Relaxed crystal structures

Th2Ir6B (Fm-3m), relaxed in r2SCAN:
{"group": "Fm-3m", "cell": {"a": 8.401}, "sites": [["Th", "8c", 0.25, 0.25, 0.25], ["Ir", "24e", 0.2564, 0, 0], ["B", "4a", 0, 0, 0]]}

Ta2Os6B (Fm-3m), relaxed in r2SCAN:
{"group": "Fm-3m", "cell": {"a": 7.965}, "sites": [["Ta", "8c", 0.25, 0.25, 0.25], ["Os", "24e", 0.2604, 0, 0], ["B", "4a", 0, 0, 0]]}

Pt6Cd2B (Fm-3m), relaxed in r2SCAN:
{"group": "Fm-3m", "cell": {"a": 8.193}, "sites": [["Pt", "24e", 0.257, 0, 0], ["Cd", "8c", 0.25, 0.25, 0.25], ["B", "4a", 0, 0, 0]]}

Ho2Rh6B (Fm-3m), relaxed in r2SCAN:
{"group": "Fm-3m", "cell": {"a": 8.129}, "sites": [["Ho", "8c", 0.25, 0.25, 0.25], ["Rh", "24e", 0.2577, 0, 0], ["B", "4a", 0, 0, 0]]}

Hf2Ir6B (Fm-3m), relaxed in r2SCAN:
{"group": "Fm-3m", "cell": {"a": 8.047}, "sites": [["Hf", "8c", 0.25, 0.25, 0.25], ["Ir", "24e", 0.2576, 0, 0], ["B", "4a", 0, 0, 0]]}

Ta2Ir6B (Fm-3m), relaxed in r2SCAN:
{"group": "Fm-3m", "cell": {"a": 7.979}, "sites": [["Ta", "8c", 0.25, 0.25, 0.25], ["Ir", "24e", 0.2583, 0, 0], ["B", "4a", 0, 0, 0]]}
